Relaxed point defects in Sr2Fe3O3Se2 (Pbam)

Each is one defect in a periodic cell, named by the atoms that it adds and removes. Nearby atoms may have rearranged, and its site needn't be the most stable one. Unless it was free, the lattice is the bulk crystal's, which may come from another functional.

One Fe vacancy (Fe35O36Se24Sr24, net moment 4.6 μB), relaxed in r2SCAN:
119
Lattice="-7.8083 -10.2635 0 0.0041 -20.5302 0 7.8144 -20.5318 11.8397" pbc="T T T"
Sr -7.083 -27.222 0.015
Fe 0.004 -20.53 0.044
Sr -7.132 -16.957 0.004
Fe -3.902 -15.397 0.037
Sr -0.672 -13.837 0.004
Fe 0.002 -10.265 0.021
Sr -0.721 -3.572 0.015
Fe -1.96 -26.43 1.88
Fe -5.84 -24.894 1.88
O -3.914 -20.571 1.946
O -3.89 -10.223 1.946
Fe -5.764 -29.845 1.983
Se -4.688 -27.356 1.968
O 0.007 -25.65 1.986
Se -3.112 -23.968 1.968
Se 0.801 -22.227 1.951
Fe -2.036 -21.479 1.983
Fe -5.815 -19.674 1.983
Se -0.793 -18.834 1.951
Se -4.668 -17.098 1.971
Fe -1.888 -16.285 1.993
O 0.001 -15.41 1.986
Fe -5.916 -14.508 1.993
Se -3.136 -13.695 1.971
Se 0.746 -11.923 1.98
Fe -1.989 -11.12 1.983
Se -0.742 -8.608 1.98
Sr -4.595 -32.326 3.936
O -1.826 -31.645 3.94
Sr -3.177 -29.204 3.927
Sr 0.7 -27.206 3.924
O -2.084 -26.498 3.904
O 2.098 -24.821 3.938
Sr -0.711 -24.108 3.939
Sr -4.623 -22.12 3.927
O -1.809 -21.372 3.931
O 1.818 -19.688 3.931
Sr -3.205 -18.998 3.936
Sr 0.72 -16.953 3.939
O -2.09 -16.239 3.938
O 2.092 -14.563 3.904
Sr -0.692 -13.855 3.924
O 1.834 -9.415 3.94
Fe -3.898 -35.927 3.986
Fe 0.006 -30.795 3.978
Fe -3.9 -25.662 3.952
Fe 0.004 -20.53 3.958
Se -3.132 -34.249 5.936
Se 0.792 -32.49 5.897
Fe -2.002 -31.678 5.923
O -3.898 -30.792 5.897
Fe 2.015 -29.913 5.923
Se -0.78 -29.101 5.897
Se 3.144 -27.342 5.936
Fe -1.903 -26.529 5.923
O 0.011 -25.666 5.895
Se -3.128 -23.975 5.929
Se 0.783 -22.226 5.894
Fe -2.001 -21.42 5.923
O -3.902 -20.532 5.897
Fe 2.01 -19.64 5.923
Se -0.775 -18.834 5.894
Se 3.136 -17.086 5.929
O -0.002 -15.394 5.895
Fe 1.911 -14.531 5.923
Fe -1.912 -36.784 5.956
Fe 1.925 -24.807 5.956
O -1.819 -41.905 7.871
Fe 0.008 -41.06 7.909
Sr 0.695 -37.472 7.877
O -2.084 -36.782 7.906
Fe 3.912 -35.929 7.937
O 2.086 -35.088 7.884
Sr -0.697 -34.343 7.855
Sr 3.212 -32.335 7.886
O -1.8 -31.643 7.873
Fe 0.006 -30.795 7.929
O 1.812 -29.948 7.873
Sr 4.634 -29.228 7.882
Sr 0.709 -27.248 7.855
O -2.074 -26.503 7.884
O 2.097 -24.808 7.906
Sr -0.683 -24.119 7.877
Sr 3.187 -22.099 7.882
O 1.831 -19.686 7.871
Sr 4.609 -18.992 7.886
Fe 3.91 -25.664 8.142
Se 0.762 -42.733 9.823
Se -0.746 -39.388 9.823
O -0.053 -35.904 9.803
O 3.92 -30.764 9.836
O 0.066 -25.687 9.803
O 3.901 -20.563 9.836
Fe 2.001 -40.198 9.869
Se 3.131 -37.624 9.874
Fe 5.934 -36.815 9.885
Fe 1.891 -35.042 9.885
Se 4.694 -34.234 9.874
Se 0.796 -32.49 9.855
Fe 5.824 -31.66 9.869
Fe 2.021 -29.874 9.874
Se -0.783 -29.101 9.855
Se 3.109 -27.368 9.872
Fe 5.881 -26.376 9.949
Fe 1.94 -24.951 9.949
Se 4.712 -23.959 9.872
Fe 5.8 -21.453 9.874
O 1.862 -45.203 11.83
Sr 3.138 -42.723 11.835
O 6.013 -41.929 11.826
O 1.835 -40.229 11.821
Sr 4.588 -39.576 11.825
O 5.756 -36.746 11.824
O 2.069 -35.112 11.824
Sr 3.236 -32.281 11.825
O 5.99 -31.629 11.821
O 1.811 -29.928 11.826
Sr 4.687 -29.135 11.835
O 5.963 -26.654 11.83
